Relaxed point defects in SbBi3O8 (P-1)

Each is one defect in a periodic cell, named by the atoms that it adds and removes. Nearby atoms may have rearranged, and its site needn't be the most stable one. Unless it was free, the lattice is the bulk crystal's, which may come from another functional.

One O vacancy (Bi15O39Sb5, charge +1, atomic moments summing to 0.9 μB), loosely relaxed in r2SCAN:
59
Lattice="-6.1439 5.1576 5.3294 8.6231 4.6907 -0.0172 -1.2837 8.6671 -5.3535" pbc="T T T"
Bi -1.52 9.886 -4.308
Bi 5.572 10.121 -4.016
O 4.793 14.103 -3.684
O 2.834 9.307 -3.618
O -1.735 6.741 -2.892
Bi 0.351 6.665 -2.688
Bi -4.323 11.282 -2.671
Bi 2.278 11.253 -2.708
O 2.437 6.587 -2.468
O -2.173 11.173 -2.536
O 4.349 11.321 -2.501
O -0.003 8.586 -1.797
O 6.596 8.597 -1.764
O 1.839 13.235 -1.807
Bi 3.713 7.946 -1.359
Bi 1.798 3.276 -1.283
Bi -2.942 7.891 -1.316
Bi -1.108 12.588 -1.255
O 0.183 5.556 -0.869
O -4.501 10.126 -0.915
O -2.523 14.719 -0.904
O 6.875 5.683 -0.82
O 2.185 10.173 -0.801
O -0.686 10.734 -0.154
O 1.252 15.398 -0.154
O -2.687 6.095 -0.117
O 4.015 6.161 -0.136
Sb 2.545 13.916 -0.052
O 2.027 1.534 0.022
Sb -1.359 4.639 -0.01
Sb 5.285 4.671 -0.049
Sb 0.613 9.245 -0.01
O -2.809 12.316 0.047
Sb -4.118 13.849 0.005
O 1.917 7.764 0.111
O 3.851 12.438 0.094
O -0.81 17.053 0.063
O -0.027 3.168 0.187
O 3.752 3.746 0.774
O -0.947 8.304 0.822
O 5.746 8.362 0.846
O -5.638 12.859 0.799
O 0.998 12.974 0.805
Bi 2.192 5.969 1.296
Bi -2.488 10.521 1.349
Bi 4.113 10.647 1.296
O -0.691 5.32 1.749
O -5.394 9.932 1.709
O 1.247 9.958 1.769
O 3.508 7.292 2.415
O -1.202 11.885 2.429
O -3.178 7.253 2.469
Bi -1.095 7.209 2.638
Bi 0.875 11.889 2.61
O -5.681 7.113 2.935
O 0.982 7.144 2.865
O -1.467 9.139 3.508
O -3.477 4.496 3.585
Bi 2.312 8.461 3.931

One O vacancy (Bi15O39Sb5, charge -5, atomic moments summing to 0.9 μB), loosely relaxed in r2SCAN:
59
Lattice="-6.1439 5.1576 5.3294 8.6231 4.6907 -0.0172 -1.2837 8.6671 -5.3535" pbc="T T T"
Bi 5.513 10.022 -3.948
Bi -1.046 10.077 -3.829
O 2.834 9.3 -3.693
O 4.892 13.903 -3.645
O 0.087 11.902 -3.278
O 6.787 11.394 -2.922
Bi 2.139 11.182 -2.664
O 2.567 6.359 -2.454
Bi 0.365 6.762 -2.533
O 4.314 11.168 -2.431
O 0.439 9.268 -1.964
O -1.947 10.875 -1.975
O 6.561 8.618 -1.883
O 1.93 13.25 -1.756
Bi -1.166 12.851 -1.637
Bi 3.868 7.778 -1.461
Bi -3.049 7.934 -1.507
Bi 1.682 3.336 -1.268
O -2.649 14.761 -0.998
O 6.86 5.461 -0.92
O -4.575 10.202 -0.76
O 0.128 5.429 -0.578
O 2.405 10.343 -0.549
O 4.156 6.163 -0.088
Sb -4.18 13.895 -0.085
O 2.09 1.656 0.046
O -0.394 2.902 0.044
Sb -1.477 4.544 0
Sb 5.355 4.579 0.016
O -2.51 6.264 0.013
O 1.876 7.647 -0.032
Sb 0.867 9.282 -0.045
O -2.912 12.356 -0.031
Sb 2.569 13.854 0.018
O 1.264 15.31 -0.003
O -0.88 16.842 0.029
O 3.941 12.456 0.088
O -0.961 8.978 0.416
O 5.431 8.48 0.533
O 1.099 12.754 0.798
O -5.634 12.908 0.774
O 3.82 3.819 0.951
Bi -2.961 10.503 1.079
Bi 4.199 10.661 1.334
Bi 2.347 5.84 1.395
O 1.268 9.835 1.815
O -5.326 9.885 1.777
O -1.062 4.822 1.976
O -1.16 11.802 2.228
O 3.52 7.276 2.424
Bi -1.147 7.333 2.497
O -3.338 7.465 2.481
Bi -2.941 2.714 2.642
Bi 0.85 11.793 2.672
O 2.89 11.82 2.906
O 1.055 6.832 2.969
O -3.719 4.693 3.551
O -1.586 9.115 3.665
Bi 2.308 8.31 3.987

One interstitial Bi atom (Bi16O40Sb5, charge +1), loosely relaxed in r2SCAN:
61
Lattice="-6.1439 5.1576 5.3294 8.6231 4.6907 -0.0172 -1.2837 8.6671 -5.3535" pbc="T T T"
O 0.831 7.972 -4.272
Bi -1.051 9.979 -4.098
Bi 5.297 10.152 -4.126
O 2.788 9.819 -3.979
O 4.661 13.949 -3.621
O 0.189 11.355 -2.972
O 6.534 11.506 -3.021
Bi -0.001 6.126 -2.93
Bi 2.232 11.551 -2.769
Bi 4.267 15.789 -2.644
O 4.245 11.297 -2.505
O 2.281 6.099 -2.404
Bi 2.086 8.268 -2.408
O -2.291 11.134 -2.441
O 1.784 13.372 -1.857
O 0.007 8.563 -1.778
O 6.714 8.554 -1.715
Bi -2.934 7.821 -1.312
Bi -1.007 12.533 -1.349
O 1.994 10.297 -1.017
O -2.5 14.793 -1.034
O 6.806 5.679 -0.891
Bi 4.644 8.132 -0.94
O 0.223 5.572 -0.771
O -4.528 10.089 -0.784
O -2.683 5.934 -0.173
Sb -4.084 13.941 -0.239
Sb 5.285 4.7 -0.086
O 4.102 6.256 -0.12
O -0.719 10.797 -0.077
O 3.74 12.208 -0.095
Sb 2.524 13.765 -0.066
O -0.94 16.98 -0.106
O 1.953 7.944 0.037
Sb 0.534 9.328 -0.015
O 1.399 15.427 -0.004
O 0.012 3.121 0.116
Sb -1.198 4.642 0.106
O -2.781 12.487 0.166
O 3.662 3.862 0.711
O -0.951 8.249 0.746
O 0.915 12.879 0.709
O 5.911 8.233 0.857
Bi 2.115 6.101 1.101
Bi 4.094 10.626 1.33
Bi -2.557 10.579 1.362
O -5.396 9.342 1.741
O 1.257 9.911 1.731
O -0.653 5.332 1.836
O -3.169 7.263 2.352
O 3.504 7.329 2.357
Bi 0.874 11.81 2.534
O -1.215 12.009 2.515
Bi -1.077 7.296 2.598
O 1.011 7.191 2.808
O 2.911 11.672 2.897
O -3.506 4.387 3.515
O -1.541 9.198 3.455
Bi 2.326 8.429 3.949
Bi -4.404 8.496 3.886
O -4.179 6.639 5.034

One interstitial Bi atom (Bi16O40Sb5, charge +3), loosely relaxed in r2SCAN:
61
Lattice="-6.1439 5.1576 5.3294 8.6231 4.6907 -0.0172 -1.2837 8.6671 -5.3535" pbc="T T T"
Bi -1.024 10.078 -4.022
O 2.197 9.539 -3.722
O 4.726 13.983 -3.597
O -1.693 6.625 -2.928
Bi 3.738 8.222 -2.908
O 0.244 11.509 -2.921
Bi 0.394 6.69 -2.756
Bi 2.322 11.434 -2.669
Bi -4.272 11.134 -2.586
O 4.379 11.137 -2.574
O 2.444 6.62 -2.452
O -2.236 11.221 -2.372
O -0.134 8.515 -1.776
O 6.495 8.539 -1.757
O 1.927 13.343 -1.831
Bi -2.917 7.77 -1.445
Bi 1.779 3.453 -1.295
Bi -0.945 12.526 -1.27
O 0.206 5.541 -0.955
O 2.154 10.106 -0.982
O 6.917 5.609 -0.888
O -2.636 14.797 -0.917
O -4.432 10.167 -0.774
O 1.381 15.469 -0.259
O 3.945 6.03 -0.192
O -0.74 10.694 -0.175
Sb -4.257 13.897 -0.186
Sb -1.321 4.632 -0.073
O -2.677 6.039 -0.12
Sb 0.603 9.259 -0.07
Sb 5.332 4.677 -0.029
Bi 3.907 8.09 0.04
O 3.805 12.384 -0.042
Sb 2.591 13.929 -0.023
O -0.708 17.095 -0.02
O 0.011 3.214 0.117
O 1.724 7.674 0.233
O -2.803 12.57 0.377
O -5.746 12.911 0.712
O 3.816 3.646 0.783
O 0.998 13.015 0.783
O 5.961 8.205 0.916
O -0.948 8.411 0.892
Bi -0.362 15.303 1.06
Bi -2.431 10.221 1.309
Bi 1.899 5.825 1.399
Bi 4.135 10.868 1.403
O -0.568 5.416 1.656
O -5.365 9.925 1.728
O 1.382 10.004 1.664
O 3.576 7.373 2.134
O -1.135 11.595 2.334
O -3.136 7.498 2.353
Bi 0.888 11.87 2.627
Bi -1.081 7.233 2.674
O -5.683 7.375 2.796
O 1.005 7.112 2.958
O -3.468 4.418 3.472
O -1.464 9.126 3.538
Bi 2.298 8.635 3.873
O -4.299 6.634 4.959

One interstitial Bi atom (Bi16O40Sb5, charge +5), loosely relaxed in r2SCAN:
61
Lattice="-6.1439 5.1576 5.3294 8.6231 4.6907 -0.0172 -1.2837 8.6671 -5.3535" pbc="T T T"
Bi -1.685 9.968 -4.315
O 2.568 12.294 -4.29
O 0.718 8.041 -4.204
Bi 5.598 10.164 -3.968
O 3.107 9.257 -3.791
O 4.527 14.001 -3.668
O -0.061 11.301 -3.161
Bi 1.329 9.88 -3.019
O -1.577 6.796 -2.794
Bi 0.462 6.564 -2.633
O -2.431 11.104 -2.585
O 2.497 6.69 -2.449
Bi 3.28 12.706 -2.366
O 4.675 11.289 -2.223
O 6.554 8.729 -1.793
O 0.074 8.59 -1.719
O 1.5 13.344 -1.611
Bi -0.987 12.431 -1.424
Bi 3.914 7.913 -1.223
O 3.893 14.549 -1.184
Bi -2.317 7.939 -1.071
O 2.047 10.288 -1.099
O -2.426 14.632 -1.005
O 0.219 5.622 -0.768
O 6.738 5.693 -0.822
O 3.895 6.031 -0.176
Sb -3.96 13.742 -0.201
O -0.159 3.079 -0.062
Sb 5.202 4.592 -0.135
O -0.69 10.692 -0.126
O -2.934 12.104 -0.126
O 2.27 1.496 -0.004
Sb -1.364 4.62 -0.011
O -2.56 6.167 0.044
O 3.602 12.423 -0.033
O 1.99 7.884 0.134
Sb 0.692 9.331 0.099
Sb 2.421 14.009 0.136
O 1.399 15.646 0.059
O -0.836 17.065 0.066
O 5.679 8.307 0.733
O -0.851 8.246 0.789
O 0.884 13.122 0.94
Bi 1.98 6.007 1.195
Bi 4.043 10.702 1.239
Bi -2.477 10.574 1.406
O -5.216 9.909 1.746
O -0.654 5.2 1.754
O 1.374 10.089 1.761
O -3.216 7.241 2.416
O 3.4 7.249 2.399
O -1.171 11.888 2.487
Bi -1.138 7.111 2.587
Bi 5.435 7.359 2.599
Bi 0.889 11.974 2.701
O 0.922 7.192 2.809
O -5.656 7.145 2.899
O -1.622 8.992 3.532
O -3.664 4.479 3.565
Bi 2.232 8.508 3.88
Bi -4.288 8.384 4.05

One interstitial Bi atom (Bi16O40Sb5, charge -1), loosely relaxed in r2SCAN:
61
Lattice="-6.1439 5.1576 5.3294 8.6231 4.6907 -0.0172 -1.2837 8.6671 -5.3535" pbc="T T T"
O 4.587 14.081 -3.708
O 2.666 9.346 -3.564
O -1.608 6.738 -2.966
Bi 0.564 9.715 -2.958
O 0.368 11.924 -2.952
Bi 0.378 6.378 -2.625
O -2.321 11.071 -2.584
Bi -4.427 11.254 -2.579
O 4.728 11.212 -2.463
O 2.406 6.458 -2.418
Bi 2.659 11.827 -2.441
O 2.347 13.956 -2.084
O 6.395 8.798 -1.729
Bi 3.741 7.907 -1.385
O -0.187 8.139 -1.442
Bi -0.925 12.529 -1.351
Bi -2.656 7.84 -1.288
O 1.807 9.949 -1.088
O 6.62 5.724 -0.904
O 0.215 5.409 -0.779
O -2.531 14.83 -0.8
O -4.385 10.342 -0.64
Sb 5.147 4.622 -0.16
O 3.926 6.129 -0.157
O -0.702 10.595 -0.19
O 3.74 12.418 -0.087
Sb 2.573 14.075 -0.128
O 1.395 15.642 -0.125
O 2.058 1.366 0.001
O -0.223 3.029 0.009
Sb -1.423 4.595 0.004
O -2.545 6.208 0.041
Sb -4.01 13.757 -0.008
O 1.89 7.65 0.125
O -2.748 12.308 0.089
O -0.804 17.153 0.064
Sb 0.608 9.097 0.189
O 0.971 12.993 0.191
O 3.775 3.665 0.763
Bi -0.722 1.162 0.869
O 5.72 8.338 0.886
O -0.998 8.291 0.968
O -5.484 12.839 1.012
Bi -0.51 15.327 1.202
Bi -2.487 10.521 1.302
Bi 4.083 10.659 1.29
Bi 2.211 5.911 1.363
O -0.675 5.229 1.783
O -5.611 9.634 1.813
O 1.371 9.842 1.796
O 3.474 7.599 2.234
O -1.309 11.896 2.41
Bi 0.895 12.09 2.436
O -3.176 7.195 2.458
Bi -1.118 7.098 2.674
O 0.966 7.116 2.933
O -5.564 6.851 3.026
O -1.553 9.058 3.455
O -3.469 4.496 3.619
Bi 2.261 8.624 3.786
Bi -4.356 8.245 4.113

One interstitial Bi atom (Bi16O40Sb5, charge +2, atomic moments summing to 0.9 μB), loosely relaxed in r2SCAN:
61
Lattice="-6.1439 5.1576 5.3294 8.6231 4.6907 -0.0172 -1.2837 8.6671 -5.3535" pbc="T T T"
O 0.825 7.933 -4.244
Bi -1.073 9.994 -4.091
O 2.792 9.81 -3.979
O 4.664 13.945 -3.623
O 0.205 11.342 -2.968
O 6.609 11.462 -3.007
Bi 0.017 6.152 -2.937
Bi 2.253 11.55 -2.78
Bi 4.268 15.781 -2.64
O 4.287 11.278 -2.504
O 2.185 6.104 -2.445
Bi 2.115 8.288 -2.391
O -2.29 11.134 -2.444
O 1.792 13.369 -1.877
O 0.029 8.53 -1.785
O 6.695 8.548 -1.714
Bi -0.995 12.53 -1.372
Bi -2.945 7.812 -1.273
O 2.002 10.299 -1.03
O -2.498 14.777 -1.035
O 6.813 5.682 -0.896
Bi 4.646 8.135 -0.914
O 0.166 5.597 -0.842
O -4.523 10.073 -0.781
O -2.703 5.93 -0.159
Sb -4.083 13.918 -0.237
Sb 5.292 4.7 -0.09
O 4.088 6.242 -0.141
O -0.729 10.784 -0.093
O 3.743 12.24 -0.056
Sb 2.503 13.779 -0.083
O -0.921 16.987 -0.083
O 1.955 7.947 0.043
Sb 0.533 9.321 -0.014
O 1.409 15.451 0.004
O 0.028 3.145 0.122
Sb -1.21 4.644 0.094
O -2.776 12.481 0.165
O 3.67 3.85 0.71
O -0.968 8.263 0.747
O 0.901 12.881 0.695
O 5.919 8.229 0.868
Bi 2.127 6.107 1.121
Bi -0.848 15.281 1.174
Bi -2.529 10.591 1.354
Bi 4.082 10.621 1.353
O 1.258 9.926 1.724
O -0.623 5.35 1.802
O -5.476 9.402 1.754
O -3.17 7.256 2.368
O 3.505 7.327 2.357
Bi 0.867 11.821 2.533
O -1.232 12.013 2.516
Bi -1.077 7.291 2.599
O 1.011 7.197 2.813
O 2.909 11.71 2.887
O -3.514 4.374 3.521
O -1.535 9.193 3.458
Bi -4.38 8.475 3.92
Bi 2.32 8.451 3.942
O -4.184 6.612 5.045

One interstitial Bi atom (Bi16O40Sb5, charge +4, atomic moments summing to 0.9 μB), loosely relaxed in r2SCAN:
61
Lattice="-6.1439 5.1576 5.3294 8.6231 4.6907 -0.0172 -1.2837 8.6671 -5.3535" pbc="T T T"
Bi -1.033 10.077 -4.022
O 2.263 9.541 -3.726
O 4.719 13.979 -3.595
O -1.703 6.611 -2.927
Bi 3.725 8.2 -2.91
O 0.251 11.501 -2.921
Bi 0.383 6.689 -2.758
Bi 2.326 11.453 -2.656
Bi -4.282 11.127 -2.584
O 4.375 11.107 -2.558
O 2.438 6.622 -2.449
O -2.245 11.236 -2.389
O -0.137 8.519 -1.784
O 6.495 8.543 -1.762
O 1.918 13.358 -1.826
Bi -2.918 7.766 -1.45
Bi 1.788 3.451 -1.289
Bi -0.944 12.531 -1.282
O 2.157 10.098 -0.991
O 0.211 5.56 -0.945
O 6.918 5.6 -0.89
O -2.623 14.783 -0.924
O -4.432 10.176 -0.761
O 3.941 6.028 -0.198
O -0.75 10.703 -0.17
Sb -4.246 13.887 -0.199
O 1.371 15.472 -0.242
Sb -1.317 4.638 -0.081
O -2.685 6.037 -0.121
Sb 0.596 9.27 -0.078
Sb 5.335 4.672 -0.031
Bi 3.905 8.075 0.044
O 3.794 12.382 -0.045
Sb 2.59 13.936 -0.014
O -0.713 17.083 -0.016
O 0.005 3.211 0.107
O 1.741 7.69 0.221
O -2.795 12.566 0.386
O -5.733 12.919 0.717
O 3.818 3.65 0.783
O 0.991 13.032 0.8
O 5.937 8.205 0.895
O -0.95 8.406 0.882
Bi -0.372 15.29 1.064
Bi -2.437 10.216 1.295
Bi 1.893 5.823 1.402
Bi 4.141 10.866 1.39
O -0.57 5.41 1.654
O -5.36 9.92 1.741
O 1.374 10.016 1.658
O 3.575 7.379 2.121
O -3.137 7.487 2.359
O -1.142 11.618 2.351
Bi 0.903 11.876 2.635
Bi -1.08 7.231 2.671
O -5.665 7.346 2.81
O 1.006 7.117 2.948
O -3.478 4.421 3.459
O -1.456 9.136 3.524
Bi 2.292 8.636 3.878
O -4.267 6.648 5

One interstitial Sb atom (Bi15O40Sb6, charge +1), loosely relaxed in r2SCAN:
61
Lattice="-6.1439 5.1576 5.3294 8.6231 4.6907 -0.0172 -1.2837 8.6671 -5.3535" pbc="T T T"
Bi -1.355 9.88 -4.387
O 0.681 7.969 -4.311
Bi 5.518 10.209 -4.123
O 2.75 9.547 -3.849
O 4.308 13.832 -3.649
O 6.756 11.671 -3.095
O 0.26 10.645 -3.028
Bi 2.509 11.812 -2.772
Sb 1.295 8.958 -2.703
Bi 4.229 15.789 -2.742
Bi 0.083 6.096 -2.603
O -2.313 10.915 -2.591
O 2.35 7.283 -2.368
O 4.494 10.994 -2.351
O 7.01 8.852 -1.786
O 1.546 13.523 -1.703
O -0.146 8.389 -1.534
Bi -0.98 12.277 -1.512
Bi 1.87 3.309 -1.291
Bi -2.896 7.766 -1.311
O 1.937 9.958 -1.105
Bi 3.946 8.086 -1.011
O -4.485 10.053 -0.932
O -2.515 14.909 -0.898
O 6.72 5.848 -0.829
O 0.254 5.686 -0.401
O 3.843 6.123 -0.266
Sb -4.059 13.893 -0.264
Sb 5.198 4.688 -0.209
O 3.577 12.206 -0.166
O -2.763 12.405 -0.084
Sb 2.552 13.913 -0.056
O -0.875 17.093 -0.109
O -2.643 6.042 0.018
O -0.747 10.721 0.01
O 1.511 15.609 0.05
O 0.066 3.182 0.242
Sb -1.289 4.622 0.171
Sb 0.535 9.222 0.196
O 1.969 7.893 0.314
O 3.659 3.629 0.394
O 5.812 8.152 0.748
O -1.025 8.246 0.849
O 0.966 13.082 0.844
Bi 2.043 5.979 1.263
Bi 4.043 10.706 1.343
Bi -2.542 10.838 1.444
O -5.054 9.614 1.601
O 1.285 10.092 1.777
O -0.835 5.192 2.012
O 3.475 7.313 2.355
O -3.201 7.27 2.454
O -1.207 12.216 2.52
Bi -1.12 7.233 2.645
Bi 0.877 12.035 2.639
O 0.96 7.194 2.828
O 2.914 11.848 2.899
O -1.433 9.27 3.291
O -3.519 4.368 3.5
Bi 2.347 8.459 3.908
O -4.211 6.554 4.975

One interstitial Sb atom (Bi15O40Sb6, charge +3), loosely relaxed in r2SCAN:
61
Lattice="-6.1439 5.1576 5.3294 8.6231 4.6907 -0.0172 -1.2837 8.6671 -5.3535" pbc="T T T"
Bi -1.427 9.915 -4.378
O 0.669 7.977 -4.327
O 2.76 9.55 -3.802
O 4.625 13.942 -3.68
O 0.43 10.733 -2.973
O 6.675 11.459 -2.934
Sb 1.305 8.879 -2.698
Bi 2.412 11.649 -2.714
Bi 4.249 15.802 -2.723
Bi 0.086 6.074 -2.637
O -2.271 10.991 -2.555
O 4.392 11.284 -2.546
O 2.354 7.234 -2.362
O 6.933 8.778 -1.797
O 1.682 13.338 -1.787
O -0.17 8.441 -1.543
Bi -1.044 12.375 -1.448
Bi -2.885 7.832 -1.249
O 2.021 9.947 -1.135
Bi 4.006 8.013 -1.027
O -4.482 10.025 -0.909
O -2.481 14.839 -0.891
O 6.809 5.776 -0.826
O 0.221 5.66 -0.492
Sb -4.072 13.895 -0.267
O 3.898 6.081 -0.217
O 3.636 12.158 -0.162
Sb 5.277 4.67 -0.111
O -2.689 6.013 -0.056
O -0.823 17.047 -0.071
O -0.736 10.741 -0.004
O -2.792 12.394 -0.039
Sb 2.601 13.835 -0.024
O 1.452 15.467 0
Sb -1.316 4.61 0.136
O 0.043 3.178 0.214
Sb 0.533 9.24 0.2
O 1.961 7.901 0.285
O 3.716 3.695 0.69
O 5.786 8.171 0.765
O 0.992 12.999 0.8
O -1.036 8.304 0.894
Bi 2.023 5.973 1.208
Bi -0.627 15.285 1.165
Bi 4.098 10.633 1.353
Bi -2.501 10.783 1.442
O -5.07 9.534 1.668
O 1.293 10.052 1.796
O -0.82 5.219 1.954
O -3.181 7.24 2.43
O 3.484 7.209 2.388
O -1.177 12.126 2.531
Bi 0.907 11.991 2.638
Bi -1.108 7.218 2.666
O 0.97 7.135 2.845
O 2.943 11.797 2.898
O -3.521 4.371 3.491
O -1.518 9.167 3.473
Bi 2.354 8.41 3.891
Bi -4.293 8.423 3.977
O -4.166 6.585 5.016

One interstitial Sb atom (Bi15O40Sb6, charge +5), loosely relaxed in r2SCAN:
61
Lattice="-6.1439 5.1576 5.3294 8.6231 4.6907 -0.0172 -1.2837 8.6671 -5.3535" pbc="T T T"
Sb 3.011 11.005 -5.347
O 4.91 11.672 -5.111
O 2.575 12.529 -4.23
O 2.867 9.665 -3.891
Bi -1.036 10.102 -3.909
Bi 5.819 9.864 -3.767
O 4.844 14.073 -3.565
O -1.708 6.743 -2.833
O 0.367 11.391 -2.841
Bi 4.262 15.93 -2.705
Bi 0.357 6.732 -2.589
O 2.418 6.782 -2.613
O -2.25 11.247 -2.443
O 4.425 11.157 -2.336
Bi 2.388 11.458 -2.272
O 6.582 8.555 -1.847
O -0.067 8.656 -1.804
O 1.804 13.361 -1.715
Bi -2.896 7.892 -1.279
Bi 3.724 7.906 -1.283
Bi -0.894 12.57 -1.338
O 0.175 5.491 -0.893
O 6.95 5.544 -0.901
O 2.228 10.086 -0.759
O -4.527 10.255 -0.807
Sb -1.393 4.515 -0.059
O 3.955 6.119 -0.104
O -0.626 10.81 -0.064
O 3.709 12.373 -0.054
Sb -4.245 13.598 -0.079
O 1.217 15.422 -0.062
O -0.039 3.088 0.033
O -2.568 6.107 -0.027
O 1.806 7.682 0.025
Sb 0.59 9.245 -0.018
Sb 2.564 13.991 0.023
Sb 5.429 4.898 0.05
O -2.771 12.377 0.075
O -1.044 8.393 0.717
O 5.7 8.253 0.775
O 0.996 13.002 0.846
O -5.769 12.944 0.863
Bi -2.549 10.582 1.238
Bi 4.084 10.602 1.235
Bi 2.073 5.929 1.308
O -0.643 5.166 1.673
O 1.244 9.838 1.768
O -5.406 9.934 1.81
Bi -1.202 7.063 2.271
O -3.245 7.352 2.275
O 3.432 7.258 2.407
O -1.24 11.694 2.58
Bi 0.822 11.762 2.551
O 0.82 7.112 2.822
O 2.887 11.76 2.79
O -3.659 4.426 3.534
Bi -4.642 8.638 3.728
Bi 2.23 8.408 3.874
O -1.695 8.823 3.862
O -1.4 5.977 4.21
O -3.74 6.823 5.082

One interstitial Sb atom (Bi15O40Sb6, charge -1), loosely relaxed in r2SCAN:
61
Lattice="-6.1439 5.1576 5.3294 8.6231 4.6907 -0.0172 -1.2837 8.6671 -5.3535" pbc="T T T"
Bi -0.956 10.065 -3.892
O 4.816 13.981 -3.595
O 2.423 9.166 -3.453
O 6.892 11.31 -2.95
O 0.263 11.511 -2.852
Bi 0.434 6.839 -2.838
Bi 2.305 11.168 -2.709
Bi 4.291 15.824 -2.667
O 4.377 11.037 -2.461
O -2.27 11.154 -2.406
Sb 0.945 14.546 -2.266
O 2.6 6.309 -1.955
O -0.25 8.836 -1.851
O 6.52 8.519 -1.715
O 2.4 13.138 -1.715
Bi -2.788 7.775 -1.311
Bi 3.927 7.952 -1.301
Bi -1.255 12.565 -1.208
O -0.017 5.623 -0.922
O 6.84 5.553 -0.929
O -4.345 10.103 -0.762
O 2.068 10.331 -0.8
O -2.519 14.686 -0.659
O 1.393 15.182 -0.389
O -2.637 5.977 -0.06
Sb 0.48 9.353 -0.089
Sb -4.157 13.813 -0.052
O 2.132 1.588 -0.049
O -0.061 3.027 0.008
Sb 5.307 4.666 0.026
O 1.803 7.881 0.039
O -0.743 10.885 0.043
Sb -1.322 4.507 0.061
Bi 1.914 5.775 0.127
O 4.203 6.289 0.061
Sb 2.831 13.781 0.134
O -0.713 17.077 0.121
O 4.04 12.277 0.164
O -2.98 12.255 0.257
O -5.875 12.961 0.448
O -1.085 8.399 0.654
O 1.153 12.966 0.826
O 3.824 3.701 0.913
O 5.741 8.29 0.88
Bi 4.192 10.436 1.282
Bi -0.542 15.238 1.276
Bi -2.481 10.44 1.508
O -0.504 5.127 1.721
O 1.135 9.943 1.735
O -5.224 9.774 1.842
O -1.23 12.022 2.384
O -3.291 7.07 2.486
O 3.514 7.267 2.512
Bi -1.084 7.182 2.625
Bi 0.838 11.862 2.578
O 2.873 11.581 2.887
O 1.107 7.519 3.031
O -3.286 4.466 3.455
O -1.628 9.251 3.649
Bi -4.406 8.281 3.828
Bi 2.259 9.003 4.041

One interstitial Sb atom (Bi15O40Sb6, charge +2, atomic moments summing to 0.9 μB), loosely relaxed in r2SCAN:
61
Lattice="-6.1439 5.1576 5.3294 8.6231 4.6907 -0.0172 -1.2837 8.6671 -5.3535" pbc="T T T"
Bi -1.349 9.901 -4.398
O 0.67 7.981 -4.31
O 2.754 9.556 -3.843
O 4.327 13.852 -3.634
O 0.293 10.683 -3.021
O 6.736 11.53 -2.993
Bi 2.486 11.805 -2.775
Sb 1.3 8.961 -2.702
Bi 4.223 15.796 -2.737
Bi 0.105 6.118 -2.608
O -2.314 10.925 -2.587
O 4.479 11.146 -2.453
O 2.338 7.273 -2.372
O 6.979 8.828 -1.796
O 1.585 13.489 -1.732
O -0.15 8.404 -1.546
Bi -1.003 12.289 -1.512
Bi 1.864 3.306 -1.308
Bi -2.889 7.815 -1.264
O 1.949 9.968 -1.107
Bi 3.96 8.065 -1.005
O -4.491 10.06 -0.914
O -2.506 14.89 -0.903
O 6.738 5.839 -0.822
O 0.236 5.68 -0.462
O 3.846 6.106 -0.267
Sb -4.062 13.892 -0.265
Sb 5.224 4.689 -0.178
O 3.625 12.224 -0.142
O -2.776 12.4 -0.076
O -0.845 17.092 -0.076
O -2.677 6.035 -0.017
O -0.749 10.729 0.004
Sb 2.562 13.904 -0.045
O 1.468 15.57 0.024
Sb -1.312 4.62 0.144
O 0.062 3.195 0.231
Sb 0.532 9.233 0.194
O 1.963 7.899 0.303
O 3.675 3.635 0.464
O 5.795 8.159 0.749
O 0.978 13.065 0.829
O -1.027 8.256 0.85
Bi -0.633 15.319 1.167
Bi 2.035 5.99 1.251
Bi 4.057 10.685 1.357
Bi -2.533 10.835 1.449
O -5.076 9.621 1.637
O 1.279 10.084 1.787
O -0.822 5.212 1.966
O -3.197 7.268 2.445
O 3.467 7.299 2.358
O -1.202 12.207 2.516
Bi -1.12 7.23 2.645
Bi 0.882 12.028 2.641
O 0.959 7.185 2.836
O 2.921 11.847 2.898
O -1.447 9.24 3.344
O -3.518 4.379 3.49
Bi 2.338 8.463 3.895
O -4.203 6.565 4.982

One interstitial Sb atom (Bi15O40Sb6, charge +4, atomic moments summing to 0.9 μB), loosely relaxed in r2SCAN:
61
Lattice="-6.1439 5.1576 5.3294 8.6231 4.6907 -0.0172 -1.2837 8.6671 -5.3535" pbc="T T T"
Bi -1.462 9.913 -4.383
O 0.649 7.934 -4.302
O 2.762 9.538 -3.797
O 4.64 13.94 -3.68
O 0.44 10.746 -2.974
O 6.741 11.508 -2.981
Sb 1.295 8.887 -2.699
Bi 2.431 11.613 -2.714
Bi 4.245 15.802 -2.729
Bi 0.089 6.106 -2.632
O -2.278 11.002 -2.562
O 4.411 11.245 -2.498
O 2.272 7.175 -2.363
O 6.921 8.802 -1.826
O 1.699 13.301 -1.81
O -0.157 8.411 -1.533
Bi -1.039 12.372 -1.454
Bi -2.895 7.849 -1.231
O 2.037 9.954 -1.143
Bi 4.001 7.996 -1.008
O -4.489 10.023 -0.912
O -2.476 14.805 -0.898
O 6.804 5.783 -0.831
O 0.22 5.659 -0.559
Sb -4.069 13.862 -0.263
O 3.895 6.065 -0.204
Sb 5.285 4.665 -0.11
O -2.691 6.028 -0.059
O 3.665 12.215 -0.107
Sb 2.574 13.858 -0.054
O -0.817 17.044 -0.061
O -0.719 10.741 -0.011
O -2.793 12.371 -0.034
O 1.433 15.475 -0.022
Sb -1.334 4.611 0.11
O 0.027 3.183 0.204
Sb 0.541 9.24 0.212
O 1.974 7.906 0.294
O 3.733 3.68 0.712
O 5.767 8.173 0.744
O 0.989 13.013 0.791
O -1.038 8.32 0.901
Bi 2.038 5.972 1.232
Bi -0.616 15.273 1.161
Bi 4.096 10.633 1.373
Bi -2.482 10.761 1.441
O -5.128 9.63 1.684
O 1.303 10.065 1.801
O -0.788 5.237 1.904
O -3.181 7.241 2.448
O 3.479 7.2 2.395
O -1.185 12.117 2.532
Bi 0.908 12.005 2.636
Bi -1.107 7.212 2.665
O 0.969 7.15 2.843
O -5.674 7.146 2.908
O -3.521 4.365 3.484
O -1.519 9.155 3.485
Bi 2.344 8.439 3.88
Bi -4.278 8.417 4.026
O -4.177 6.548 5.028
